Relaxed structures: PtSTe on ZrSe2

In the stack, the two sheets are strained by up to about 3% to share a cell.

The stack (Pt7S7Se14Te7Zr7), relaxed in r2SCAN+rVV10:
42
Lattice="9.991 0 0 -4.9955 8.6524 0 0 0 23.3653" pbc="T T F"
Se 4.281 0.823 6.992
Se 0.715 2.06 6.992
Se 7.137 3.297 6.992
Se 3.567 4.534 6.992
Se 0 5.768 6.994
Se -3.569 7.004 6.992
Se 2.855 8.241 6.992
Zr 0 0 8.566
Zr 6.422 1.235 8.564
Zr 2.854 2.473 8.564
Zr -0.714 3.707 8.562
Zr 5.71 4.945 8.564
Zr 2.142 6.181 8.562
Zr -1.428 7.417 8.563
Se 2.142 0.408 10.145
Se 8.566 1.652 10.141
Se 4.993 2.883 10.131
Se 1.426 4.118 10.147
Se -2.143 5.359 10.145
Se 4.281 6.593 10.147
Se 0.719 7.828 10.141
Te 8.158 0.577 13.725
Te 1.735 1.823 13.722
Te 5.308 3.056 13.734
Te -1.113 4.288 13.722
Te 2.45 5.527 13.72
Te 6.022 6.762 13.719
Te -0.407 7.998 13.725
Pt 0.31 0.169 15.151
Pt 3.877 1.406 15.154
Pt 7.448 2.642 15.154
Pt 1.024 3.878 15.155
Pt 4.591 5.116 15.153
Pt -1.831 6.35 15.154
Pt 1.736 7.586 15.155
S 6.018 0.994 16.358
S -0.403 2.23 16.355
S 3.166 3.466 16.356
S 6.732 4.702 16.356
S 0.31 5.939 16.356
S 3.878 7.175 16.357
S -2.544 8.41 16.357
